Relaxed structures from a DFT study of these cases:
- an O vacancy with added F near the interface of orthorhombic Hf0.5Zr0.5O2(100) on amorphous SiO2
- an O vacancy near the interface of orthorhombic Hf0.5Zr0.5O2(100) on amorphous SiO2

They can include metastable forms and reference structures, such as a clean host or a free molecule. Learned potentials proposed many of the starting structures, and made any amorphous part.

A periodic cell (FHf25O173Si37Zr25, net moment 1 μB), relaxed in HSE06:
261
Lattice="11.3069 0 0 0.0483 11.343 0 0 0 25.8547" pbc="T T T"
O 9.692 7.976 0.026
O 11.207 10.245 0.054
O 6.746 1.058 0.187
O 2.887 5.993 0.171
O 4.959 7.639 0.246
O 9.314 1.884 0.296
O 0.351 6.776 0.328
O 7.271 8.841 0.265
O 4.902 4.13 0.417
O 2.455 10.916 0.384
Zr 2.412 1.826 0.966
Zr 9.117 4.119 0.966
Hf 1.097 4.968 0.967
Hf 3.56 9.288 1.072
Zr 11.294 8.587 1.212
Zr 4.649 5.833 1.314
Zr 6.834 10.683 1.295
Hf 10.463 0.596 1.446
Hf 5.913 2.777 1.376
Hf 8.227 7.391 1.412
O 4.24 1.613 1.796
O 8.79 10.743 1.759
O 10.911 3.706 1.855
O 6.591 6.199 1.882
O 1.858 8.455 1.895
O 7.687 3.321 2.443
O 5.319 10.085 2.42
O 0.93 1.085 2.465
O 2.014 3.399 2.453
O 8.886 5.606 2.597
O 9.904 7.925 2.571
O 3.2 5.58 2.666
O 4.152 7.913 2.671
O 11.027 10.226 2.696
O 6.472 1.02 2.757
O 0.703 6.147 2.94
O 5.291 4.046 3.009
O 7.485 8.69 2.967
O 3.015 10.741 3.035
O 9.793 1.623 3.112
Zr 4.59 0.506 3.626
Zr 0.254 2.843 3.627
Zr 2.418 7.322 3.625
Zr 7.057 5.114 3.663
Zr 9.265 9.691 3.733
Hf 7.95 1.808 4.031
Hf 3.426 4.075 4.028
Hf 10.303 6.298 4.026
Hf 5.648 8.589 3.974
Hf 1.257 10.876 3.989
O 3.514 1.99 4.475
O 10.349 4.243 4.532
O 5.837 6.536 4.482
O 1.256 8.793 4.508
O 8.104 11.101 4.537
O 0.514 1.277 5.034
O 5.067 10.344 5.043
O 7.302 3.557 5.066
O 2.753 5.814 5.124
O 9.57 8.092 5.063
O 1.683 3.545 5.241
O 8.476 5.822 5.229
O 6.199 1.292 5.348
O 3.955 8.077 5.275
O 10.72 10.373 5.274
O 4.694 4.267 5.712
O 0.19 6.534 5.715
O 6.968 8.826 5.672
O 2.483 11.092 5.713
O 9.18 2.026 5.76
Zr 2.308 1.793 6.294
Zr 9.108 4.08 6.304
Zr 4.571 6.341 6.291
Zr 0.078 8.628 6.275
Zr 6.854 10.888 6.296
Hf 10.37 0.627 6.615
Hf 8.113 7.427 6.598
Hf 3.651 9.68 6.624
Hf 5.859 2.881 6.668
Hf 1.358 5.135 6.661
O 6.422 6.241 7.118
O 1.924 8.578 7.129
O 4.131 1.771 7.202
O 10.938 3.991 7.185
O 8.68 10.841 7.172
O 0.819 1.147 7.602
O 9.885 7.966 7.649
O 7.627 3.44 7.726
O 3.142 5.655 7.685
O 5.406 10.247 7.681
O 8.769 5.697 7.848
O 11.052 10.215 7.822
O 1.974 3.402 7.944
O 4.266 7.992 7.883
O 6.51 1.172 7.979
O 0.746 6.306 8.325
O 7.497 8.575 8.322
O 9.768 1.754 8.428
O 5.249 3.98 8.419
O 3.066 10.864 8.351
Zr 6.944 5.224 8.915
Zr 2.483 7.442 8.881
Zr 9.226 9.732 8.867
Zr 4.736 0.645 8.967
Zr 0.171 2.876 8.954
Hf 10.202 6.424 9.191
Hf 1.234 10.817 9.161
Hf 7.927 1.921 9.349
Hf 3.424 4.046 9.331
Hf 5.7 8.715 9.303
O 5.708 6.624 9.693
O 1.31 8.817 9.689
O 10.324 4.36 9.838
O 8.227 11.266 9.94
O 3.534 1.984 9.982
O 0.631 1.21 10.129
O 2.728 5.827 10.247
O 9.491 8.152 10.243
O 10.655 10.404 10.329
O 5.09 10.471 10.302
O 7.297 3.707 10.417
O 8.413 5.957 10.413
O 6.178 1.466 10.626
O 1.607 3.537 10.625
O 3.893 8.204 10.586
O 4.657 4.31 11.043
O 0.046 6.567 10.983
O 6.972 8.973 10.974
O 9.161 2.218 11.138
O 2.325 10.883 11.114
Zr 4.465 6.397 11.44
Zr 11.291 8.666 11.384
Zr 2.191 1.572 11.511
Zr 9.037 4.279 11.501
Hf 10.029 0.439 11.675
Zr 6.778 10.992 11.66
Hf 1.227 5.247 11.831
Hf 8.208 7.565 11.856
Hf 5.911 3.065 12.1
O 6.376 6.376 12.173
Hf 3.505 9.591 12.224
F 1.879 8.233 12.252
O 10.863 3.999 12.526
O 0.3 1.506 12.619
O 8.469 11.161 12.575
O 2.985 5.85 12.808
O 9.816 8.228 12.916
O 10.947 10.383 12.943
O 3.497 1.024 12.962
O 8.778 5.817 12.996
O 6.111 1.3 13.138
O 5.189 10.432 13.099
O 7.454 3.828 13.23
O 4.612 7.765 13.163
O 1.896 3.307 13.277
Si 0.287 2.888 13.427
O 4.537 3.448 13.573
Si 6.089 7.249 13.583
O 7.259 8.303 13.555
O 0.794 5.895 13.745
Si 4.817 0.558 13.786
Si 10.339 9.313 14.009
O 2.7 9.841 14.039
Si 7.807 5.174 14.148
Si 2.267 6.142 14.305
Si 3.171 3.533 14.383
O 6.474 6.029 14.622
O 0.33 8.735 14.763
O 11.039 2.691 14.88
Si 1.896 8.956 15.108
O 2.888 4.915 15.16
O 2.548 7.469 15.151
O 9.241 9.639 15.156
O 4.769 0.704 15.411
O 2.869 2.379 15.479
O 8.686 5.007 15.49
O 0.359 0.312 15.995
Si 11.051 1.779 16.213
Si 4.107 1.858 16.373
O 9.535 7.365 16.448
O 5.055 3.178 16.543
O 9.501 1.589 16.617
Si 9.257 8.957 16.638
O 1.842 9.596 16.612
Si 9.406 5.783 16.727
O 10.795 5.017 17.058
Si 0.6 10.496 17.133
O 0.531 2.64 17.33
O 7.487 3.086 17.332
O 10.524 9.66 17.39
O 7.843 9.163 17.457
Si 6.031 3.602 17.76
O 3.677 1.414 17.875
Si 8.687 2.182 17.875
Si 11.073 3.823 18.13
O 8.625 5.59 18.111
O 6.091 5.177 18.158
O 0.943 11.287 18.505
O 8.065 0.963 18.716
O 9.723 3.112 18.713
Si 7.11 8.927 18.915
Si 7.335 5.823 19.015
O 5.546 2.769 19.053
O 5.493 9.067 19.196
Si 4.248 1.858 19.345
O 0.654 4.338 19.346
O 7.33 7.391 19.319
O 1.29 6.895 19.701
O 7.819 9.969 19.927
Si 8.477 0.072 19.993
Si 0.348 10.934 19.968
O 10.104 11.262 20.028
O 4.706 0.541 20.133
O 0.56 9.358 20.097
O 3.291 2.659 20.394
O 7.457 5.062 20.427
Si 1.167 5.432 20.384
O 3.099 8.717 20.409
Si 1.565 8.226 20.586
Si 4.705 8.793 20.612
O 2.635 5.086 20.923
O 0.999 0.415 21.151
O 5.079 4.34 21.246
O 8.054 0.871 21.306
Si 3.563 3.894 21.443
O 5.204 7.45 21.367
Si 4.694 0.168 21.712
Si 6.587 4.609 21.706
O 0.195 5.522 21.679
O 5.066 9.943 21.697
O 1.092 7.931 22.11
O 7.243 3.25 22.258
O 3.274 0.429 22.377
Si 7.265 1.656 22.439
O 5.772 1.051 22.525
Si 1.699 0.636 22.575
O 6.512 5.767 22.839
Si 0.469 6.618 22.848
Si 5.478 7.016 22.906
O 3.344 3.654 23.035
O 1.382 2.108 23.169
O 4.107 6.668 23.668
O 10.418 6.765 23.703
O 1.248 10.903 23.689
O 8.087 1.4 23.81
O 6.18 8.212 23.766
O 1.632 6.208 23.873
Si 2.49 2.835 24.147
Si 2.846 6.933 24.682
O 3.297 1.728 24.982
O 2.686 8.46 25.178
Si 7.933 1.9 25.31
Si 10.201 6.437 25.292
Si 5.889 8.668 25.27
Si 1.148 11.084 25.276
O 1.861 3.568 25.506
O 10.688 4.795 25.55
O 7.445 3.4 25.669
O 5.219 10.092 25.657
O 0.592 1.204 25.797
O 8.651 5.891 25.839

A periodic cell (FHf25O173Si37Zr25, charge -1), relaxed in HSE06:
261
Lattice="11.3069 0 0 0.0483 11.343 0 0 0 25.8547" pbc="T T T"
O 9.699 7.976 0.014
O 11.21 10.245 0.042
O 6.754 1.056 0.191
O 2.896 5.992 0.166
O 4.967 7.638 0.244
O 9.323 1.888 0.287
O 0.362 6.78 0.315
O 7.279 8.846 0.253
O 4.912 4.133 0.409
O 2.457 10.917 0.376
Zr 2.414 1.829 0.971
Zr 9.122 4.122 0.968
Hf 1.104 4.976 0.979
Hf 3.567 9.301 1.086
Zr 11.302 8.59 1.205
Zr 4.657 5.832 1.317
Zr 6.845 10.68 1.303
Hf 10.468 0.602 1.446
Hf 5.916 2.78 1.38
Hf 8.232 7.395 1.406
O 8.8 10.752 1.749
O 4.244 1.615 1.786
O 10.917 3.707 1.849
O 6.599 6.204 1.875
O 1.866 8.452 1.885
O 7.693 3.321 2.44
O 2.017 3.402 2.449
O 5.318 10.085 2.411
O 0.938 1.089 2.455
O 8.892 5.609 2.586
O 9.909 7.929 2.555
O 3.197 5.58 2.658
O 4.155 7.914 2.672
O 11.038 10.227 2.682
O 6.472 1.02 2.762
O 0.706 6.15 2.924
O 7.487 8.708 2.945
O 5.294 4.059 2.997
O 3.02 10.741 3.012
O 9.799 1.628 3.106
Zr 4.594 0.504 3.633
Zr 0.255 2.849 3.636
Zr 2.423 7.323 3.628
Zr 7.066 5.118 3.665
Zr 9.28 9.693 3.736
Hf 7.957 1.81 4.044
Hf 3.43 4.08 4.032
Hf 10.306 6.303 4.025
Hf 5.657 8.597 3.975
Hf 1.263 10.881 3.986
O 3.528 1.999 4.461
O 10.354 4.249 4.524
O 5.856 6.546 4.476
O 1.268 8.799 4.497
O 8.122 11.105 4.533
O 0.527 1.279 5.016
O 9.577 8.092 5.039
O 5.077 10.351 5.032
O 7.307 3.565 5.063
O 2.76 5.82 5.118
O 1.693 3.549 5.239
O 8.481 5.825 5.216
O 3.972 8.081 5.274
O 10.73 10.376 5.254
O 6.227 1.293 5.364
O 4.704 4.274 5.701
O 0.203 6.538 5.693
O 6.978 8.841 5.656
O 2.505 11.1 5.69
O 9.194 2.036 5.755
Zr 2.314 1.799 6.295
Zr 9.11 4.097 6.323
Zr 4.571 6.343 6.295
Zr 0.094 8.629 6.275
Zr 6.893 10.888 6.325
Hf 10.37 0.624 6.621
Hf 8.087 7.424 6.592
Hf 3.67 9.689 6.622
Hf 5.87 2.891 6.674
Hf 1.358 5.149 6.676
O 6.41 6.229 7.115
O 1.947 8.564 7.11
O 4.143 1.788 7.185
O 10.946 4.006 7.173
O 8.715 10.844 7.185
O 0.82 1.172 7.577
O 9.841 7.966 7.589
O 7.635 3.444 7.724
O 3.156 5.658 7.682
O 5.417 10.255 7.66
O 8.764 5.711 7.837
O 11.14 10.211 7.77
O 1.98 3.419 7.949
O 4.271 8.002 7.899
O 6.53 1.169 7.991
O 0.755 6.338 8.308
O 7.476 8.546 8.323
O 3.082 10.903 8.314
O 9.777 1.773 8.429
O 5.253 3.976 8.421
Zr 6.964 5.228 8.924
Zr 2.49 7.451 8.879
Zr 9.344 9.64 8.883
Zr 4.746 0.661 8.962
Zr 0.167 2.908 8.958
Hf 1.26 10.858 9.141
Hf 10.19 6.537 9.217
Hf 3.432 4.057 9.338
Hf 5.72 8.703 9.32
Hf 7.943 1.9 9.371
O 5.705 6.607 9.714
O 1.479 8.903 9.732
O 10.351 4.385 9.855
O 3.547 2 9.982
O 8.298 11.277 10.035
O 0.688 1.252 10.087
O 2.722 5.842 10.248
O 5.099 10.485 10.258
O 10.72 10.454 10.304
O 7.296 3.7 10.417
O 8.397 5.956 10.419
O 9.27 8.207 10.379
O 6.178 1.464 10.63
O 1.617 3.561 10.636
O 3.914 8.196 10.631
O 11.316 6.575 10.993
O 9.163 2.23 11.15
O 4.648 4.307 11.054
O 6.857 8.952 11.071
O 2.358 10.926 11.129
Zr 11.226 8.636 11.219
Zr 2.184 1.6 11.511
Zr 9.045 4.288 11.484
Zr 4.461 6.392 11.464
Hf 9.937 0.406 11.674
Zr 6.751 10.976 11.665
Hf 1.199 5.254 11.83
Hf 8.152 7.542 11.934
Hf 5.907 3.061 12.101
O 6.35 6.327 12.234
F 1.787 8.277 12.245
Hf 3.45 9.573 12.214
O 10.853 4.004 12.532
O 0.267 1.502 12.582
O 8.415 11.145 12.642
O 2.944 5.861 12.804
O 9.838 8.191 12.901
O 10.915 10.38 12.914
O 3.46 1.078 13.004
O 8.765 5.788 13.02
O 6.076 1.294 13.142
O 5.125 10.438 13.079
O 7.448 3.79 13.249
O 4.585 7.716 13.225
O 1.876 3.301 13.279
Si 0.267 2.87 13.407
O 4.531 3.47 13.579
Si 6.054 7.195 13.651
O 7.223 8.253 13.653
Si 4.777 0.559 13.784
O 0.764 5.887 13.757
Si 10.339 9.297 13.972
O 2.691 9.833 14.055
Si 7.797 5.13 14.164
Si 2.238 6.138 14.307
Si 3.157 3.531 14.374
O 6.46 5.963 14.673
O 0.316 8.751 14.772
O 11.027 2.675 14.867
Si 1.881 8.95 15.115
O 9.235 9.617 15.129
O 2.87 4.912 15.155
O 2.515 7.457 15.17
O 4.752 0.694 15.416
O 2.862 2.39 15.492
O 8.693 4.973 15.503
O 0.355 0.305 15.985
Si 11.051 1.772 16.199
Si 4.101 1.856 16.371
O 9.527 7.351 16.447
O 5.063 3.166 16.549
O 9.503 1.583 16.618
Si 9.247 8.946 16.608
O 1.828 9.587 16.627
Si 9.409 5.77 16.724
O 10.805 5.018 17.065
Si 0.581 10.489 17.123
O 0.533 2.635 17.316
O 7.494 3.076 17.349
O 7.834 9.153 17.438
O 10.5 9.659 17.38
Si 6.035 3.591 17.764
O 3.672 1.418 17.879
Si 8.699 2.174 17.879
Si 11.084 3.815 18.124
O 8.632 5.577 18.114
O 6.095 5.166 18.164
O 0.909 11.294 18.495
O 8.086 0.952 18.721
O 9.738 3.103 18.716
Si 7.112 8.918 18.898
Si 7.342 5.814 19.013
O 5.551 2.76 19.061
O 5.496 9.059 19.19
Si 4.248 1.855 19.346
O 0.67 4.324 19.343
O 7.332 7.384 19.308
O 1.297 6.886 19.694
O 7.821 9.956 19.916
Si 8.479 0.057 20
Si 0.35 10.93 19.967
O 4.701 0.534 20.13
O 0.581 9.355 20.079
O 10.103 11.238 20.07
O 3.298 2.657 20.401
O 7.465 5.061 20.43
Si 1.175 5.424 20.378
O 3.11 8.701 20.408
Si 1.573 8.217 20.577
Si 4.715 8.787 20.609
O 2.644 5.084 20.92
O 1.012 0.414 21.141
O 5.085 4.344 21.249
O 8.038 0.857 21.307
Si 3.57 3.893 21.448
O 5.221 7.447 21.366
Si 4.694 0.165 21.71
Si 6.594 4.608 21.709
O 0.205 5.515 21.674
O 5.071 9.94 21.692
O 1.088 7.929 22.097
O 7.247 3.245 22.253
O 3.275 0.424 22.376
Si 7.262 1.651 22.442
O 5.766 1.054 22.524
Si 1.701 0.639 22.572
O 6.523 5.766 22.84
Si 0.477 6.614 22.844
Si 5.487 7.016 22.91
O 3.348 3.655 23.037
O 1.387 2.114 23.159
O 4.115 6.664 23.663
O 10.425 6.758 23.695
O 1.245 10.907 23.682
O 8.085 1.397 23.811
O 6.184 8.216 23.764
O 1.646 6.214 23.861
Si 2.49 2.836 24.151
Si 2.855 6.937 24.683
O 3.295 1.723 24.975
O 2.698 8.465 25.169
Si 7.937 1.901 25.313
Si 10.209 6.437 25.289
Si 5.891 8.672 25.272
Si 1.15 11.088 25.272
O 1.865 3.57 25.506
O 10.695 4.798 25.549
O 7.449 3.4 25.663
O 5.222 10.095 25.654
O 0.595 1.208 25.788
O 8.657 5.892 25.83

A periodic cell (FHf25O174Si37Zr25, charge -3), relaxed in r2SCAN:
262
Lattice="11.3069 0 0 0.0483 11.343 0 0 0 25.8547" pbc="T T T"
O 9.722 7.98 0.043
O 2.905 5.978 0.119
O 11.225 10.213 0.067
O 6.757 1.021 0.163
O 9.335 1.86 0.249
O 4.973 7.609 0.213
O 7.299 8.822 0.196
O 0.394 6.794 0.279
O 4.892 4.092 0.35
O 2.474 10.91 0.362
Zr 9.129 4.129 0.909
Zr 2.406 1.829 0.955
Hf 1.116 4.989 0.976
Hf 3.584 9.316 1.11
Hf 5.909 2.762 1.349
Zr 4.659 5.797 1.297
Zr 11.307 8.565 1.272
Zr 6.864 10.632 1.304
Hf 8.229 7.365 1.408
Hf 10.47 0.6 1.452
O 4.25 1.584 1.744
O 8.824 10.761 1.739
O 10.951 3.686 1.781
O 6.616 6.167 1.804
O 1.909 8.421 1.865
O 0.952 1.076 2.441
O 7.694 3.317 2.392
O 2.021 3.398 2.396
O 5.296 10.079 2.398
O 8.982 5.571 2.503
O 3.16 5.591 2.618
O 9.874 7.933 2.596
O 6.485 1.015 2.735
O 4.211 7.891 2.671
O 11.028 10.233 2.715
O 7.451 8.784 2.85
O 5.254 4.053 2.946
O 0.693 6.172 2.894
O 3.014 10.687 2.992
O 9.792 1.659 3.076
Zr 4.608 0.5 3.615
Zr 0.221 2.862 3.621
Zr 7.121 5.13 3.613
Zr 2.482 7.332 3.662
Zr 9.214 9.714 3.764
Hf 7.94 1.871 4.015
Hf 3.379 4.035 3.955
Hf 10.326 6.311 4.017
Hf 5.676 8.583 3.997
Hf 1.271 10.893 3.983
O 3.397 1.923 4.358
O 10.336 4.276 4.499
O 5.861 6.523 4.476
O 1.277 8.805 4.471
O 8.159 11.222 4.513
O 0.507 1.285 5.013
O 5.099 10.336 5.021
O 7.27 3.58 5.057
O 2.763 5.796 5.118
O 9.659 8.109 5.059
O 1.642 3.564 5.213
O 8.47 5.932 5.229
O 6.183 1.353 5.316
O 3.986 8.067 5.295
O 10.735 10.401 5.276
O 7.245 8.989 5.467
O 9.197 2.073 5.741
O 4.478 4.042 5.671
O 0.233 6.527 5.696
O 2.473 11.062 5.713
Zr 4.644 6.127 6.225
Zr 2.337 1.805 6.262
Zr 9.036 4.137 6.29
Zr 0.128 8.66 6.256
Zr 6.882 10.974 6.27
Hf 10.385 0.673 6.594
Hf 8.234 7.556 6.558
Hf 3.666 9.656 6.628
Hf 5.886 2.976 6.72
Hf 1.38 5.127 6.672
O 6.245 5.074 6.985
F 6.178 7.407 7.035
O 4.155 1.672 7.124
O 1.923 8.549 7.123
O 10.926 4.022 7.17
O 8.731 10.883 7.155
O 0.848 1.165 7.586
O 9.955 7.991 7.642
O 5.447 10.228 7.596
O 3.196 5.637 7.74
O 8.642 5.828 7.84
O 11.1 10.25 7.822
O 1.996 3.396 7.947
O 7.824 3.362 7.884
O 6.578 1.155 7.966
O 4.13 8.146 8.051
O 0.736 6.272 8.342
O 7.627 8.722 8.359
O 3.082 10.87 8.376
O 9.814 1.681 8.47
O 5.189 3.584 8.641
Zr 4.763 0.703 8.932
Zr 0.152 2.9 8.94
Zr 6.897 5.1 8.941
Zr 2.475 7.427 8.92
Zr 9.286 9.816 8.877
Hf 1.254 10.873 9.144
Hf 10.172 6.431 9.175
Hf 5.753 8.704 9.214
Hf 7.949 1.93 9.387
Hf 3.388 4.013 9.401
O 5.682 6.596 9.638
O 1.238 8.82 9.677
O 10.305 4.389 9.81
O 3.486 1.93 10.032
O 8.316 11.273 10.026
O 0.653 1.235 10.129
O 9.615 8.189 10.242
O 5.226 10.472 10.168
O 2.716 5.842 10.309
O 8.404 6.007 10.43
O 10.748 10.419 10.388
O 7.232 3.707 10.517
O 6.191 1.45 10.665
O 1.599 3.567 10.668
O 3.904 8.222 10.672
O 11.329 6.589 11.003
O 6.993 8.931 10.983
O 4.629 4.305 11.126
O 9.186 2.231 11.152
O 2.288 10.838 11.176
Zr 0.135 8.697 11.438
Zr 2.171 1.556 11.548
Zr 9.024 4.304 11.503
Zr 4.475 6.415 11.469
Hf 9.974 0.432 11.679
Zr 6.736 10.945 11.666
Hf 8.247 7.578 11.836
Hf 1.231 5.304 11.857
Hf 5.912 3.055 12.137
O 6.402 6.395 12.186
Hf 3.344 9.477 12.327
O 1.786 8.243 12.374
O 10.87 4.033 12.524
O 0.242 1.508 12.649
O 8.457 11.123 12.624
O 2.997 5.845 12.873
O 9.903 8.21 12.904
O 3.46 1.049 13.038
O 8.786 5.848 13.035
O 10.983 10.371 12.976
O 5.136 10.407 13.082
O 6.091 1.275 13.18
O 1.895 3.299 13.301
O 7.457 3.82 13.296
O 4.625 7.741 13.27
Si 0.277 2.913 13.413
Si 6.127 7.26 13.602
O 7.307 8.311 13.57
O 4.553 3.454 13.653
Si 4.788 0.519 13.794
O 0.778 5.876 13.809
Si 10.338 9.313 14.022
Si 7.827 5.175 14.167
O 2.717 9.875 14.235
Si 2.257 6.147 14.349
Si 3.16 3.535 14.407
O 6.514 6.048 14.663
O 11.054 2.744 14.89
O 0.283 8.773 14.885
O 9.195 9.629 15.138
O 2.864 4.906 15.213
Si 1.867 8.95 15.215
O 2.494 7.451 15.261
O 4.758 0.664 15.438
O 2.856 2.378 15.52
O 8.713 4.987 15.518
O 0.374 0.315 15.973
Si 11.094 1.797 16.186
Si 4.102 1.83 16.376
O 9.526 7.371 16.483
O 9.541 1.6 16.601
O 5.076 3.137 16.57
Si 9.213 8.963 16.619
Si 9.426 5.779 16.737
O 1.773 9.57 16.748
O 10.829 5.035 17.083
Si 0.531 10.522 17.151
O 0.573 2.648 17.319
O 7.52 3.059 17.367
O 7.781 9.152 17.42
O 10.426 9.723 17.409
Si 6.054 3.559 17.778
O 3.675 1.397 17.894
Si 8.74 2.162 17.875
Si 11.114 3.82 18.128
O 8.651 5.564 18.13
O 6.105 5.137 18.174
O 0.744 0.05 18.503
O 8.157 0.903 18.688
O 9.771 3.093 18.724
Si 7.085 8.905 18.887
Si 7.351 5.796 19.018
O 5.584 2.717 19.077
O 5.473 9.053 19.175
O 7.32 7.371 19.294
Si 4.258 1.835 19.358
O 0.697 4.327 19.35
O 1.328 6.897 19.675
O 7.801 9.933 19.908
Si 8.462 0.033 20.008
O 0.617 9.374 19.985
Si 0.325 10.946 19.984
O 4.699 0.511 20.145
O 10.074 11.183 20.207
O 3.308 2.657 20.4
O 7.493 5.05 20.436
Si 1.193 5.441 20.379
O 3.119 8.727 20.429
Si 1.579 8.24 20.554
Si 4.726 8.784 20.616
O 2.661 5.098 20.922
O 1.024 0.413 21.14
O 5.101 4.353 21.21
O 7.939 0.869 21.257
O 5.238 7.428 21.337
Si 3.587 3.901 21.445
Si 4.694 0.145 21.731
Si 6.602 4.606 21.71
O 0.201 5.552 21.653
O 5.123 9.928 21.695
O 1.05 7.981 22.062
O 7.239 3.242 22.266
O 3.265 0.355 22.379
Si 7.233 1.647 22.453
Si 1.699 0.627 22.586
O 5.728 1.071 22.554
O 6.533 5.764 22.834
Si 0.47 6.656 22.83
Si 5.489 7.011 22.897
O 3.385 3.662 23.029
O 1.413 2.125 23.122
O 4.109 6.648 23.618
O 10.422 6.813 23.673
O 6.174 8.223 23.73
O 1.216 10.899 23.679
O 8.093 1.36 23.783
O 1.657 6.239 23.808
Si 2.512 2.838 24.141
Si 2.862 6.949 24.663
O 3.311 1.705 24.934
O 2.719 8.48 25.127
Si 7.938 1.868 25.299
Si 10.218 6.459 25.273
Si 5.892 8.657 25.257
Si 1.149 11.058 25.283
O 1.873 3.576 25.471
O 10.717 4.82 25.5
O 7.438 3.374 25.607
O 5.216 10.078 25.635
O 8.652 5.907 25.746
O 0.595 1.192 25.762
